Relaxed surfaces of MnO2 (P-3m1)

Miller indices refer to the conventional cell with roughly a = 2.9 Å, c = 4.7 Å. A slab's termination, or an adsorbate's site, needn't be the most stable one. Unless it was free, the lattice is the bulk crystal's, which may come from another functional.

A (0001) slab (3 Mn and 6 O atoms, net moment 9 μB), relaxed in r2SCAN+U:
9
Lattice="2.8677 0 0 -1.4338 2.4835 0 0 0 25.5321" pbc="T T F"
O 1.434 0.828 7.139
Mn 0 0 8.086
O 0 1.656 9.032
O 1.434 0.828 11.82
Mn 0 0 12.766
O 0 1.656 13.712
O 1.434 0.828 16.5
Mn 0 0 17.446
O 0 1.656 18.393
